Relaxed structures: Y2OTe2

A uniaxial stress strained Y2OTe2 along [0001]. Positive strain is tensile. Indices refer to the conventional cell of the ordered crystal (P-6m2). The atoms and the rest of the lattice relaxed, so that the only stress is the imposed one.

Y2OTe2 (P-6m2), relaxed in r2SCAN (VASP):
{"group": "P-6m2", "cell": {"a": 4.003, "c": 10.013}, "sites": [["O", "1b", 0, 0, 0.5], ["Te", "2i", "2/3", "1/3", 0.193], ["Y", "1c", "1/3", "2/3", 0], ["Y", "1f", "2/3", "1/3", 0.5]]}

Y2OTe2 (P-6m2), relaxed in AM05 (VASP):
{"group": "P-6m2", "cell": {"a": 3.952, "c": 9.958}, "sites": [["O", "1b", 0, 0, 0.5], ["Te", "2i", "2/3", "1/3", 0.1934], ["Y", "1c", "1/3", "2/3", 0], ["Y", "1f", "2/3", "1/3", 0.5]]}

Y2OTe2 (P-6m2), -2% uniaxial strain along [0001], relaxed in r2SCAN (VASP):
{"group": "P-6m2", "cell": {"a": 4.014, "c": 9.813}, "sites": [["O", "1b", 0, 0, 0.5], ["Te", "2i", "2/3", "1/3", 0.1932], ["Y", "1c", "1/3", "2/3", 0], ["Y", "1f", "2/3", "1/3", 0.5]]}

Y2OTe2 (P-6m2), -2% uniaxial strain along [0001], relaxed in PBE (ABINIT):
{"group": "P-6m2", "cell": {"a": 4.019, "c": 9.854}, "sites": [["O", "1b", 0, 0, 0.5], ["Te", "2i", "2/3", "1/3", 0.1931], ["Y", "1c", "1/3", "2/3", 0], ["Y", "1f", "2/3", "1/3", 0.5]]}

Y2OTe2 (P-6m2), -2% uniaxial strain along [0001], relaxed in AM05 (VASP):
{"group": "P-6m2", "cell": {"a": 3.963, "c": 9.759}, "sites": [["O", "1b", 0, 0, 0.5], ["Te", "2i", "2/3", "1/3", 0.1936], ["Y", "1c", "1/3", "2/3", 0], ["Y", "1f", "2/3", "1/3", 0.5]]}

Y2OTe2 (P-6m2), -1% uniaxial strain along [0001], relaxed in r2SCAN (VASP):
{"group": "P-6m2", "cell": {"a": 4.008, "c": 9.913}, "sites": [["O", "1b", 0, 0, 0.5], ["Te", "2i", "2/3", "1/3", 0.1931], ["Y", "1c", "1/3", "2/3", 0], ["Y", "1f", "2/3", "1/3", 0.5]]}

Y2OTe2 (P-6m2), -1% uniaxial strain along [0001], relaxed in PBE (ABINIT):
{"group": "P-6m2", "cell": {"a": 4.012, "c": 9.954}, "sites": [["O", "1b", 0, 0, 0.5], ["Te", "2i", "2/3", "1/3", 0.193], ["Y", "1c", "1/3", "2/3", 0], ["Y", "1f", "2/3", "1/3", 0.5]]}

Y2OTe2 (P-6m2), -1% uniaxial strain along [0001], relaxed in AM05 (VASP):
{"group": "P-6m2", "cell": {"a": 3.957, "c": 9.858}, "sites": [["O", "1b", 0, 0, 0.5], ["Te", "2i", "2/3", "1/3", 0.1935], ["Y", "1c", "1/3", "2/3", 0], ["Y", "1f", "2/3", "1/3", 0.5]]}

Y2OTe2 (P-6m2), +1% uniaxial strain along [0001], relaxed in r2SCAN (VASP):
{"group": "P-6m2", "cell": {"a": 3.998, "c": 10.113}, "sites": [["O", "1b", 0, 0, 0.5], ["Te", "2i", "2/3", "1/3", 0.1927], ["Y", "1c", "1/3", "2/3", 0], ["Y", "1f", "2/3", "1/3", 0.5]]}

Y2OTe2 (P-6m2), +1% uniaxial strain along [0001], relaxed in PBE (ABINIT):
{"group": "P-6m2", "cell": {"a": 4.002, "c": 10.156}, "sites": [["O", "1b", 0, 0, 0.5], ["Te", "2i", "2/3", "1/3", 0.1926], ["Y", "1c", "1/3", "2/3", 0], ["Y", "1f", "2/3", "1/3", 0.5]]}

Y2OTe2 (P-6m2), +1% uniaxial strain along [0001], relaxed in AM05 (VASP):
{"group": "P-6m2", "cell": {"a": 3.947, "c": 10.057}, "sites": [["O", "1b", 0, 0, 0.5], ["Te", "2i", "2/3", "1/3", 0.1932], ["Y", "1c", "1/3", "2/3", 0], ["Y", "1f", "2/3", "1/3", 0.5]]}

Y2OTe2 (P-6m2), +2% uniaxial strain along [0001], relaxed in r2SCAN (VASP):
{"group": "P-6m2", "cell": {"a": 3.994, "c": 10.213}, "sites": [["O", "1b", 0, 0, 0.5], ["Te", "2i", "2/3", "1/3", 0.1924], ["Y", "1c", "1/3", "2/3", 0], ["Y", "1f", "2/3", "1/3", 0.5]]}

Y2OTe2 (P-6m2), +2% uniaxial strain along [0001], relaxed in PBE (ABINIT):
{"group": "P-6m2", "cell": {"a": 3.998, "c": 10.256}, "sites": [["O", "1b", 0, 0, 0.5], ["Te", "2i", "2/3", "1/3", 0.1923], ["Y", "1c", "1/3", "2/3", 0], ["Y", "1f", "2/3", "1/3", 0.5]]}

Y2OTe2 (P-6m2), +2% uniaxial strain along [0001], relaxed in AM05 (VASP):
{"group": "P-6m2", "cell": {"a": 3.943, "c": 10.157}, "sites": [["O", "1b", 0, 0, 0.5], ["Te", "2i", "2/3", "1/3", 0.1928], ["Y", "1c", "1/3", "2/3", 0], ["Y", "1f", "2/3", "1/3", 0.5]]}

Y2OTe2 (P-6m2), +2% uniaxial strain along [0001], other dimensions held, relaxed in r2SCAN (VASP):
{"group": "P-6m2", "cell": {"a": 4.003, "c": 10.213}, "sites": [["O", "1b", 0, 0, 0.5], ["Te", "2i", "2/3", "1/3", 0.1922], ["Y", "1c", "1/3", "2/3", 0], ["Y", "1f", "2/3", "1/3", 0.5]]}

Y2OTe2 (P-6m2), +2% uniaxial strain along [0001], other dimensions held, relaxed in PBE (ABINIT):
{"group": "P-6m2", "cell": {"a": 4.007, "c": 10.256}, "sites": [["O", "1b", 0, 0, 0.5], ["Te", "2i", "2/3", "1/3", 0.192], ["Y", "1c", "1/3", "2/3", 0], ["Y", "1f", "2/3", "1/3", 0.5]]}

Y2OTe2 (P-6m2), +2% uniaxial strain along [0001], other dimensions held, relaxed in AM05 (VASP):
{"group": "P-6m2", "cell": {"a": 3.952, "c": 10.157}, "sites": [["O", "1b", 0, 0, 0.5], ["Te", "2i", "2/3", "1/3", 0.1926], ["Y", "1c", "1/3", "2/3", 0], ["Y", "1f", "2/3", "1/3", 0.5]]}
